Relaxed structures: P-4m2 InGaSb2(100) [zincblende (110)] on P63/mmc BaAgSb(10-10)

5 cells of InGaSb2(100) on 3 of BaAgSb(10-10), with [02-1] along [1-21-3]; the film is strained by −0.8% and −5.0% in the plane and +2.1% along its normal. The learned potential PET-MAD placed the film on the substrate, for up to three pairs of terminations. DFT then relaxed up to 6 Å on each side of the interface, with the rest of the substrate held and the rest of the film rigid, and the same atoms of each slab alone.

The interface (36 Ag, 36 Ba, 25 Ga, 25 In and 86 Sb atoms), relaxed in r2SCAN+rVV10:
208
Lattice="4.8441 9.2083 0 -9.6881 9.2083 0 0 0 61.44" pbc="T T F"
Ag -2.42 6.901 6.928
Ag 2.424 6.901 6.928
Ag -2.42 16.109 6.928
Sb -4.842 6.899 7.99
Sb 0.002 6.899 7.99
Sb -4.842 16.107 7.99
Ba -2.421 4.609 9.479
Ba 2.423 4.609 9.479
Ba -7.262 9.203 9.476
Ba -2.418 9.203 9.476
Ba 2.426 9.203 9.476
Ba -2.421 13.817 9.479
Sb 0.003 2.301 10.729
Sb -4.841 11.509 10.729
Sb 0.003 11.509 10.729
Ag -4.843 6.907 10.792
Ag 0.001 6.907 10.792
Ag -4.843 16.116 10.792
Ag -2.417 2.301 12.213
Sb -7.266 6.906 12.192
Sb -2.422 6.906 12.192
Sb 2.422 6.906 12.192
Ag -7.261 11.51 12.213
Ag -2.417 11.51 12.213
Ba 0 0 13.596
Ba -4.844 4.604 13.596
Ba 0 4.604 13.596
Ba -4.844 9.208 13.596
Ba 0 9.208 13.596
Ba -4.844 13.812 13.596
Sb -2.422 2.302 14.994
Ag -7.266 6.906 14.994
Ag -2.422 6.906 14.994
Ag 2.422 6.906 14.994
Sb -7.266 11.51 14.994
Sb -2.422 11.51 14.994
Ag 0 2.302 16.393
Sb -4.844 6.906 16.393
Sb 0 6.906 16.393
Ag -4.844 11.51 16.393
Ag 0 11.51 16.393
Sb -4.844 16.115 16.393
Ba -2.422 4.604 17.791
Ba 2.422 4.604 17.791
Ba -7.266 9.208 17.791
Ba -2.422 9.208 17.791
Ba 2.422 9.208 17.791
Ba -2.422 13.812 17.791
Sb 0 2.302 19.189
Ag -4.844 6.906 19.189
Ag 0 6.906 19.189
Sb -4.844 11.51 19.189
Sb 0 11.51 19.189
Ag -4.844 16.115 19.189
Ag -2.422 2.302 20.588
Sb -7.266 6.906 20.588
Sb -2.422 6.906 20.588
Sb 2.422 6.906 20.588
Ag -7.266 11.51 20.588
Ag -2.422 11.51 20.588
Ba 0 0 21.986
Ba -4.844 4.604 21.986
Ba 0 4.604 21.986
Ba -4.844 9.208 21.986
Ba 0 9.208 21.986
Ba -4.844 13.812 21.986
Sb -2.422 2.302 23.384
Ag -7.266 6.906 23.384
Ag -2.422 6.906 23.384
Ag 2.422 6.906 23.384
Sb -7.266 11.51 23.384
Sb -2.422 11.51 23.384
Ag 0 2.302 24.783
Sb -4.844 6.906 24.783
Sb 0 6.906 24.783
Ag -4.844 11.51 24.783
Ag 0 11.51 24.783
Sb -4.844 16.115 24.783
Ba -2.422 4.604 26.181
Ba 2.422 4.604 26.181
Ba -7.266 9.208 26.181
Ba -2.422 9.208 26.181
Ba 2.422 9.208 26.181
Ba -2.422 13.812 26.181
Sb -0.021 2.334 27.615
Ag -4.844 6.891 27.553
Ag -0.011 6.902 27.562
Sb -4.872 11.508 27.634
Sb 0.054 11.48 27.606
Ag -4.827 16.135 27.553
Ag -2.402 11.62 28.796
Sb -7.227 6.881 28.98
Sb -2.463 6.905 28.987
Sb 2.432 6.922 28.963
Ag -7.28 11.567 28.989
Ag 2.427 11.305 29.053
Ba -9.54 9.215 30.33
Ba -4.786 4.567 30.437
Ba -0.147 4.763 30.388
Ba 0.012 8.956 30.407
Ba -4.829 14.132 30.367
Ba -4.889 8.998 30.453
Sb -2.331 11.292 31.503
Sb -7.459 11.948 31.751
Sb 2.435 10.847 31.889
Ag -4.866 11.713 32.331
Ag 0.114 11.391 33.11
Ag -0.278 2.825 33.151
Sb -2.523 4.984 33.414
Sb 1.224 6.651 33.36
Ga -5.178 6.153 33.52
Sb -4.431 17.172 33.538
Ga 2.729 8.813 33.744
Ga -7.892 10.233 33.876
Sb -5.328 9.549 34.039
Sb -1.985 12.89 33.97
Ga -1.179 6.97 34.357
Ga -4.337 11.922 34.875
In -1.865 3.493 35.815
In 1.838 5.274 35.818
Sb 0.879 2.652 35.947
In -0.789 10.961 35.923
Sb 1.915 10.124 35.992
In -3.658 16.232 36.056
Sb -5.84 6.203 36.197
Sb -1.9 8.439 36.368
Sb -5.137 13.889 36.368
In -4.642 8.653 36.56
Sb -2.537 4.75 38.299
Sb 1.323 6.579 38.305
Ga 2.512 8.929 38.344
Sb -4.564 17.646 38.329
Ga -8.224 10.76 38.36
Sb -1.633 12.108 38.365
Ga -5.148 5.125 38.496
Ga -1.237 7.022 38.499
Sb -5.607 10.357 38.483
Ga -4.243 12.573 38.475
Sb 0.896 2.756 40.669
In -1.806 3.395 40.67
In 2.069 5.236 40.67
Sb -5.886 6.44 40.669
Sb -2.011 8.281 40.669
In -4.713 8.92 40.67
Sb 1.865 10.123 40.669
In -0.837 10.761 40.67
Sb -4.917 13.806 40.669
In -3.744 16.286 40.67
Sb -2.619 4.784 42.937
Ga -5.22 5.211 42.938
Sb 1.256 6.626 42.937
Ga -1.345 7.052 42.938
Ga 2.53 8.894 42.938
Sb -5.526 10.309 42.937
Ga -8.127 10.736 42.938
Sb -1.651 12.151 42.937
Ga -4.252 12.577 42.938
Sb -4.557 17.676 42.937
Sb 0.896 2.756 45.205
In -1.806 3.395 45.205
In 2.069 5.236 45.205
Sb -5.886 6.44 45.205
Sb -2.011 8.281 45.205
In -4.713 8.92 45.205
Sb 1.865 10.123 45.205
In -0.837 10.761 45.205
Sb -4.917 13.806 45.205
In -3.744 16.286 45.205
Sb -2.619 4.784 47.473
Ga -5.22 5.211 47.474
Sb 1.256 6.626 47.473
Ga -1.345 7.052 47.474
Ga 2.53 8.894 47.474
Sb -5.526 10.309 47.473
Ga -8.127 10.736 47.474
Sb -1.651 12.151 47.473
Ga -4.252 12.577 47.474
Sb -4.557 17.676 47.473
Sb 0.896 2.756 49.741
In -1.806 3.395 49.741
In 2.069 5.236 49.741
Sb -5.886 6.44 49.741
Sb -2.011 8.281 49.741
In -4.713 8.92 49.741
Sb 1.865 10.123 49.741
In -0.837 10.761 49.741
Sb -4.917 13.806 49.741
In -3.744 16.286 49.741
Sb -2.65 4.812 51.993
Sb 1.225 6.654 51.993
Sb -5.557 10.337 51.993
Sb -1.681 12.179 51.993
Sb -4.588 17.704 51.993
Ga -5.262 5.258 52.069
Ga -1.386 7.1 52.069
Ga 2.489 8.941 52.069
Ga -8.168 10.783 52.069
Ga -4.293 12.625 52.069
In -1.614 2.968 53.761
In 2.261 4.81 53.761
In -4.52 8.493 53.761
In -0.645 10.335 53.761
In -3.552 15.86 53.761
Sb 0.987 2.502 54.52
Sb -5.795 6.186 54.52
Sb -1.919 8.027 54.52
Sb 1.956 9.869 54.52
Sb -4.826 13.552 54.52

The strained slab of P-4m2 InGaSb2(100) [zincblende (110)] alone (25 Ga, 25 In and 50 Sb atoms), relaxed in r2SCAN+rVV10:
100
Lattice="4.8441 9.2083 0 -9.6881 9.2083 0 0 0 34.56" pbc="T T F"
Sb -2.574 4.62 6.762
Sb 1.302 6.461 6.762
Sb -5.48 10.142 6.761
Sb -1.606 11.986 6.762
Sb -4.511 17.511 6.761
Ga -1.16 6.618 7.686
Ga 2.715 8.46 7.686
Ga -7.942 10.301 7.686
Ga -4.069 12.142 7.686
Ga -0.192 13.985 7.686
In -1.833 3.428 9.233
In 2.042 5.269 9.233
In -4.74 8.952 9.233
In -0.865 10.794 9.233
In -3.771 16.319 9.233
Sb 0.872 2.773 9.502
Sb -5.91 6.455 9.502
Sb -2.034 8.297 9.502
Sb 1.841 10.139 9.502
Sb -4.94 13.822 9.502
Sb -2.611 4.744 11.618
Sb 1.265 6.585 11.618
Sb -5.517 10.268 11.618
Sb -1.642 12.11 11.618
Sb -4.548 17.635 11.618
Ga -5.215 5.183 11.726
Ga -1.339 7.025 11.726
Ga 2.536 8.866 11.726
Ga -8.121 10.708 11.726
Ga -4.246 12.55 11.726
Sb 0.882 2.752 13.943
In -1.82 3.39 13.944
In 2.055 5.232 13.944
Sb -5.9 6.435 13.943
Sb -2.025 8.277 13.943
In -4.727 8.915 13.944
Sb 1.851 10.118 13.943
In -0.851 10.757 13.944
Sb -4.931 13.802 13.943
In -3.758 16.282 13.944
Sb -2.633 4.779 16.211
Ga -5.234 5.206 16.212
Sb 1.242 6.621 16.211
Ga -1.359 7.048 16.212
Ga 2.516 8.889 16.212
Sb -5.54 10.305 16.211
Ga -8.141 10.731 16.212
Sb -1.664 12.146 16.211
Ga -4.265 12.572 16.212
Sb -4.571 17.671 16.211
Sb 0.882 2.752 18.479
In -1.82 3.39 18.48
In 2.055 5.232 18.48
Sb -5.9 6.435 18.479
Sb -2.025 8.277 18.479
In -4.727 8.915 18.48
Sb 1.851 10.118 18.479
In -0.851 10.757 18.48
Sb -4.931 13.802 18.479
In -3.758 16.282 18.48
Sb -2.633 4.779 20.747
Ga -5.234 5.206 20.748
Sb 1.242 6.621 20.747
Ga -1.359 7.048 20.748
Ga 2.516 8.889 20.748
Sb -5.54 10.305 20.747
Ga -8.141 10.731 20.748
Sb -1.664 12.146 20.747
Ga -4.265 12.572 20.748
Sb -4.571 17.671 20.747
Sb 0.882 2.752 23.015
In -1.82 3.39 23.015
In 2.055 5.232 23.015
Sb -5.9 6.435 23.015
Sb -2.025 8.277 23.015
In -4.727 8.915 23.015
Sb 1.851 10.118 23.015
In -0.851 10.757 23.015
Sb -4.931 13.802 23.015
In -3.758 16.282 23.015
Sb -2.664 4.808 25.267
Ga -5.276 5.253 25.343
Sb 1.211 6.649 25.267
Ga -1.4 7.095 25.343
Ga 2.475 8.937 25.343
Sb -5.571 10.333 25.267
Ga -8.182 10.778 25.343
Sb -1.695 12.174 25.267
Ga -4.307 12.62 25.343
Sb -4.602 17.699 25.267
In -1.628 2.963 27.035
In 2.247 4.805 27.035
In -4.534 8.488 27.035
In -0.659 10.33 27.035
In -3.565 15.855 27.035
Sb 0.973 2.498 27.794
Sb -5.808 6.181 27.794
Sb -1.933 8.023 27.794
Sb 1.942 9.864 27.794
Sb -4.84 13.548 27.794

The interface (36 Ag, 36 Ba, 25 Ga, 25 In and 86 Sb atoms), relaxed in r2SCAN+rVV10:
208
Lattice="4.8441 9.2083 0 -9.6881 9.2083 0 0 0 61.44" pbc="T T F"
Ag -2.42 6.901 6.634
Ag 2.424 6.901 6.634
Ag -2.42 16.109 6.634
Sb -4.842 6.899 7.696
Sb 0.002 6.899 7.696
Sb -4.842 16.107 7.696
Ba -2.421 4.609 9.185
Ba 2.423 4.609 9.185
Ba -7.262 9.203 9.183
Ba -2.418 9.203 9.183
Ba 2.426 9.203 9.183
Ba -2.421 13.817 9.185
Sb 0.003 2.301 10.435
Sb -4.841 11.509 10.435
Sb 0.003 11.509 10.435
Ag -4.843 6.907 10.498
Ag 0.001 6.907 10.498
Ag -4.843 16.116 10.498
Ag -2.417 2.301 11.919
Sb -7.266 6.906 11.898
Sb -2.422 6.906 11.898
Sb 2.422 6.906 11.898
Ag -7.261 11.51 11.919
Ag -2.417 11.51 11.919
Ba 0 0 13.302
Ba -4.844 4.604 13.302
Ba 0 4.604 13.302
Ba -4.844 9.208 13.302
Ba 0 9.208 13.302
Ba -4.844 13.812 13.302
Sb -2.422 2.302 14.701
Ag -7.266 6.906 14.701
Ag -2.422 6.906 14.701
Ag 2.422 6.906 14.701
Sb -7.266 11.51 14.701
Sb -2.422 11.51 14.701
Ag 0 2.302 16.099
Sb -4.844 6.906 16.099
Sb 0 6.906 16.099
Ag -4.844 11.51 16.099
Ag 0 11.51 16.099
Sb -4.844 16.115 16.099
Ba -2.422 4.604 17.497
Ba 2.422 4.604 17.497
Ba -7.266 9.208 17.497
Ba -2.422 9.208 17.497
Ba 2.422 9.208 17.497
Ba -2.422 13.812 17.497
Sb 0 2.302 18.896
Ag -4.844 6.906 18.896
Ag 0 6.906 18.896
Sb -4.844 11.51 18.896
Sb 0 11.51 18.896
Ag -4.844 16.115 18.896
Ag -2.422 2.302 20.294
Sb -7.266 6.906 20.294
Sb -2.422 6.906 20.294
Sb 2.422 6.906 20.294
Ag -7.266 11.51 20.294
Ag -2.422 11.51 20.294
Ba 0 0 21.692
Ba -4.844 4.604 21.692
Ba 0 4.604 21.692
Ba -4.844 9.208 21.692
Ba 0 9.208 21.692
Ba -4.844 13.812 21.692
Sb -2.422 2.302 23.091
Ag -7.266 6.906 23.091
Ag -2.422 6.906 23.091
Ag 2.422 6.906 23.091
Sb -7.266 11.51 23.091
Sb -2.422 11.51 23.091
Ag 0 2.302 24.489
Sb -4.844 6.906 24.489
Sb 0 6.906 24.489
Ag -4.844 11.51 24.489
Ag 0 11.51 24.489
Sb -4.844 16.115 24.489
Ba -2.422 4.604 25.888
Ba 2.422 4.604 25.888
Ba -7.266 9.208 25.888
Ba -2.422 9.208 25.888
Ba 2.422 9.208 25.888
Ba -2.422 13.812 25.888
Sb -0.037 2.333 27.325
Ag -0.013 6.908 27.279
Ag -4.832 6.962 27.254
Sb -4.891 11.513 27.283
Sb 0.019 11.491 27.317
Ag -4.86 16.168 27.286
Ag -2.465 11.6 28.542
Ag -7.307 11.475 28.632
Sb -2.438 6.922 28.724
Sb 2.378 6.934 28.72
Sb -7.228 6.971 28.687
Ag 2.44 11.238 28.729
Ba -4.835 4.708 29.9
Ba -4.891 14.052 30.029
Ba -0.125 9.13 30.073
Ba -4.833 9.229 30.099
Ba -0.067 4.701 30.16
Ba -9.531 9.09 30.195
Sb -2.439 11.974 31.232
Sb -7.426 11.713 31.397
Sb 2.477 10.768 31.535
Ag 0.082 11.649 32.256
Ag -4.927 11.727 32.3
Ag -0.172 2.63 32.877
Sb 1.563 6.17 33.557
Sb -4.223 16.848 33.642
In 2.816 8.72 33.698
Sb -2.118 4.499 33.905
In -7.684 10.065 33.857
Sb -4.976 9.358 33.988
Sb -1.126 10.944 34.545
In 0.006 13.508 34.561
In -0.865 6.835 34.678
In -3.696 11.822 34.661
Sb 1.031 2.592 36.005
Ga 2.159 4.986 35.974
Ga -3.62 16.023 36.127
Ga -1.579 3.095 36.19
Sb 2.167 9.915 36.241
Sb -4.9 13.735 36.245
Sb -5.839 6.264 36.266
Ga -4.512 8.537 36.432
Sb -1.904 8.216 36.765
Ga -0.349 10.323 36.898
Sb 1.72 6.039 38.483
In -7.947 10.531 38.457
In -4.07 12.299 38.533
Sb -4.113 17.155 38.534
Sb -2.256 4.157 38.561
In -4.915 4.978 38.577
In 2.878 8.561 38.586
Sb -5.245 9.811 38.627
In -0.972 6.554 38.767
Sb -1.329 11.767 38.79
Sb 1.03 2.609 40.863
Ga -1.571 3.035 40.864
Ga 2.304 4.877 40.864
Sb -5.751 6.292 40.863
Sb -1.876 8.134 40.863
Ga -4.477 8.56 40.864
Sb 1.999 9.976 40.863
Ga -0.602 10.402 40.864
Sb -4.783 13.659 40.863
Ga -3.508 15.927 40.864
Sb -2.236 4.264 43.131
In -4.938 4.903 43.131
Sb 1.639 6.106 43.131
In -1.063 6.744 43.131
In 2.812 8.586 43.131
Sb -5.143 9.789 43.131
In -7.845 10.428 43.131
Sb -1.268 11.631 43.131
In -3.969 12.269 43.131
Sb -4.174 17.156 43.131
Sb 1.03 2.609 45.398
Ga -1.571 3.035 45.399
Ga 2.304 4.877 45.399
Sb -5.751 6.292 45.398
Sb -1.876 8.134 45.398
Ga -4.477 8.56 45.399
Sb 1.999 9.976 45.398
Ga -0.602 10.402 45.399
Sb -4.783 13.659 45.398
Ga -3.508 15.927 45.399
Sb -2.236 4.264 47.666
In -4.938 4.903 47.667
Sb 1.639 6.106 47.666
In -1.063 6.744 47.667
In 2.812 8.586 47.667
Sb -5.143 9.789 47.666
In -7.845 10.428 47.667
Sb -1.268 11.631 47.666
In -3.969 12.269 47.667
Sb -4.174 17.156 47.666
Sb 1.03 2.609 49.934
Ga -1.571 3.035 49.935
Ga 2.304 4.877 49.935
Sb -5.751 6.292 49.934
Sb -1.876 8.134 49.934
Ga -4.477 8.56 49.935
Sb 1.999 9.976 49.934
Ga -0.602 10.402 49.935
Sb -4.783 13.659 49.934
Ga -3.508 15.927 49.935
Sb -2.258 4.312 52.133
Sb 1.617 6.154 52.133
Sb -5.165 9.837 52.133
Sb -1.289 11.679 52.133
Sb -4.196 17.204 52.133
In -4.98 4.99 52.324
In -1.104 6.831 52.324
In 2.771 8.673 52.324
In -7.886 10.515 52.324
In -4.011 12.356 52.324
Ga -1.378 2.626 53.922
Ga -4.284 8.151 53.922
Ga -0.409 9.993 53.922
Ga -7.191 13.676 53.922
Ga -3.315 15.518 53.922
Sb 1.085 2.463 54.826
Sb -5.697 6.146 54.826
Sb -1.821 7.988 54.826
Sb 2.054 9.83 54.826
Sb -4.728 13.513 54.826

The strained slab of P-4m2 InGaSb2(100) [zincblende (110)] alone (25 Ga, 25 In and 50 Sb atoms), relaxed in r2SCAN+rVV10:
100
Lattice="4.8441 9.2083 0 -9.6881 9.2083 0 0 0 34.56" pbc="T T F"
Sb -2.187 4.027 6.778
Sb 1.69 5.868 6.779
Sb -5.093 9.552 6.777
Sb -1.22 11.393 6.776
Sb -4.123 16.916 6.779
In -0.912 6.333 7.539
In 2.965 8.172 7.545
In -7.694 10.015 7.54
In -3.821 11.858 7.539
In 0.055 13.699 7.539
Ga -1.653 3.094 9.225
Ga 2.222 4.936 9.227
Ga -4.561 8.62 9.224
Ga -0.687 10.461 9.224
Ga -3.591 15.985 9.226
Sb 0.958 2.65 9.309
Sb -5.824 6.334 9.309
Sb -1.949 8.176 9.308
Sb 1.925 10.018 9.304
Sb -4.855 13.699 9.309
Sb -2.273 4.279 11.552
In -4.975 4.93 11.566
Sb 1.602 6.122 11.553
In -1.101 6.771 11.566
In 2.773 8.615 11.563
Sb -5.18 9.804 11.552
In -7.883 10.454 11.567
Sb -1.304 11.646 11.552
In -4.007 12.296 11.566
Sb -4.212 17.171 11.552
Sb 0.971 2.627 13.821
Ga -1.63 3.053 13.822
Ga 2.245 4.895 13.822
Sb -5.811 6.31 13.821
Sb -1.936 8.152 13.821
Ga -4.537 8.578 13.822
Sb 1.94 9.993 13.821
Ga -0.661 10.42 13.822
Sb -4.842 13.677 13.821
Ga -3.568 15.945 13.822
Sb -2.296 4.282 16.089
In -4.998 4.921 16.089
Sb 1.579 6.124 16.089
In -1.123 6.762 16.089
In 2.753 8.604 16.089
Sb -5.202 9.807 16.089
In -7.904 10.446 16.089
Sb -1.327 11.649 16.089
In -4.029 12.287 16.089
Sb -4.233 17.174 16.089
Sb 0.971 2.627 18.357
Ga -1.63 3.053 18.358
Ga 2.245 4.895 18.358
Sb -5.811 6.31 18.357
Sb -1.936 8.152 18.357
Ga -4.537 8.578 18.358
Sb 1.94 9.993 18.357
Ga -0.661 10.42 18.358
Sb -4.842 13.677 18.357
Ga -3.568 15.945 18.358
Sb -2.296 4.282 20.625
In -4.998 4.921 20.625
Sb 1.579 6.124 20.625
In -1.123 6.762 20.625
In 2.753 8.604 20.625
Sb -5.202 9.807 20.625
In -7.904 10.446 20.625
Sb -1.327 11.649 20.625
In -4.029 12.287 20.625
Sb -4.233 17.174 20.625
Sb 0.971 2.627 22.892
Ga -1.63 3.053 22.893
Ga 2.245 4.895 22.893
Sb -5.811 6.31 22.892
Sb -1.936 8.152 22.892
Ga -4.537 8.578 22.893
Sb 1.94 9.993 22.892
Ga -0.661 10.42 22.893
Sb -4.842 13.677 22.892
Ga -3.568 15.945 22.893
Sb -2.318 4.33 25.091
Sb 1.558 6.171 25.091
Sb -5.224 9.855 25.091
Sb -1.349 11.697 25.091
Sb -4.255 17.221 25.091
In -5.039 5.008 25.282
In -1.164 6.849 25.282
In 2.711 8.691 25.282
In -7.946 10.533 25.282
In -4.07 12.374 25.282
Ga -1.437 2.644 26.881
Ga -4.344 8.169 26.881
Ga -0.468 10.011 26.881
Ga -7.25 13.694 26.881
Ga -3.375 15.536 26.881
Sb 1.026 2.481 27.784
Sb -5.756 6.164 27.784
Sb -1.881 8.006 27.784
Sb 1.994 9.848 27.784
Sb -4.787 13.531 27.784
